Relaxed structures from a DFT study of a free-standing (101) film of 7 cation layers cut from monoclinic (P21/c) Hf0.5Zr0.5O2; Hf and Zr in alternate planes, bare

They can include metastable forms, forms that only their symmetry keeps from distorting, and reference structures, such as a clean host or a free molecule. Many lattices were held, and may come from another functional. Learned potentials proposed many of the starting structures, and made any amorphous part.

A film (7 Hf, 28 O and 7 Zr atoms), relaxed in r2SCAN+rVV10:
42
Lattice="5.2088 0 0 0 7.9019 0 0 0 25" pbc="T T F"
O 1.487 1.479 7.001
O 4.068 6.484 7.215
O 3.75 3.222 7.365
Hf 0.336 0.037 7.632
Zr 5.005 4.728 7.654
O 1.399 6.231 7.699
Zr 2.527 2.264 8.586
O 3.981 0.61 8.82
O 1.068 3.647 8.857
Hf 2.844 6.668 9.154
O 1.34 0.385 9.374
O 4.226 5.168 9.423
O 3.846 2.638 10.503
O 1.658 5.679 10.516
Hf 0.273 4.202 10.825
Zr 4.99 0.896 10.869
O 3.588 7.294 11.02
O 1.261 2.451 11.182
O 3.95 4.63 12.224
O 0.977 7.75 12.245
Hf 2.805 2.844 12.535
Zr 2.418 6.35 12.456
O 1.283 4.537 12.744
O 4.225 1.431 12.776
O 3.996 6.74 13.794
O 1.615 1.89 13.953
Hf 0.227 0.393 14.139
Zr 4.948 4.976 14.153
O 3.544 3.505 14.452
O 1.4 6.567 14.522
O 3.885 0.849 15.618
O 0.987 4.022 15.565
Zr 2.376 2.505 15.844
O 1.23 0.661 16.162
O 4.102 5.532 16.158
Hf 2.654 6.918 16.4
O 3.846 2.946 17.289
Hf 0.2 4.446 17.301
Zr 4.885 1.211 17.408
O 1.416 5.97 17.606
O 1.161 2.716 17.782
O 3.642 7.73 17.999
